Relaxed point defects in GeSc2Te4 (R-3m)

Each is one defect in a periodic cell, named by the atoms that it adds and removes. Nearby atoms may have rearranged, and its site needn't be the most stable one. Unless it was free, the lattice is the bulk crystal's, which may come from another functional.

One Te vacancy (Ge9Sc18Te35), relaxed in r2SCAN:
62
Lattice="12.5352 0 0 -6.2676 -10.8558 0 16.7136 9.6496 -13.9123" pbc="T T T"
Ge 20.947 2.292 -13.907
Ge 18.961 5.941 -13.853
Ge 23.104 6.04 -13.907
Ge 18.712 -1.164 -13.776
Ge 14.527 -1.144 -13.814
Ge 12.527 2.418 -13.848
Ge 16.613 2.459 -13.819
Te 16.777 -0.038 -12.178
Te 16.686 7.248 -12.226
Te 12.58 0.037 -12.128
Te 20.876 0.03 -12.125
Te 14.611 3.551 -12.127
Te 18.796 3.624 -12.146
Te 22.981 3.613 -12.143
Te 20.881 7.232 -12.146
Te 25.037 7.233 -12.13
Sc 8.349 -2.408 -10.263
Sc 16.767 -2.442 -10.224
Sc 12.607 -2.344 -10.247
Sc 10.419 1.217 -10.227
Sc 14.543 1.247 -10.211
Sc 18.856 1.176 -10.219
Sc 16.689 4.721 -10.249
Sc 12.512 4.83 -10.235
Sc 20.854 4.836 -10.222
Te 10.451 -1.221 -8.769
Te 14.635 6.029 -8.776
Te 18.739 6.063 -8.794
Te 6.288 -1.219 -8.706
Te 14.668 -1.203 -8.73
Te 12.493 2.432 -8.692
Te 16.727 2.368 -8.731
Te 20.895 2.433 -8.701
Te 22.961 6.012 -8.721
Te 4.16 -7.123 -5.279
Te 6.159 -3.666 -5.283
Te 8.367 -7.247 -5.178
Te 14.606 -3.614 -5.194
Te -0.012 -7.232 -5.11
Te 4.167 0.001 -5.106
Te 10.444 -3.545 -5.002
Te 8.42 -0.04 -5.026
Te 12.467 -0.041 -4.999
Sc 2.11 -6.01 -3.66
Sc 6.293 -6.05 -3.662
Sc 4.167 -2.452 -3.663
Sc 8.132 -2.54 -3.719
Sc 10.44 1.46 -3.718
Sc 10.419 -6.033 -3.623
Sc 12.637 -2.477 -3.564
Sc 6.279 1.198 -3.618
Sc 14.61 1.225 -3.623
Te 6.23 -8.394 -1.788
Te 4.151 -4.812 -1.755
Te 8.292 -4.823 -1.787
Te -2.092 -8.447 -1.714
Te 2.125 -8.444 -1.75
Te -0.01 -4.849 -1.71
Te 2.1 -1.193 -1.707
Te 6.286 -1.244 -1.75
Ge 10.852 -3.036 -0.457
Ge 12.226 -0.653 -0.46
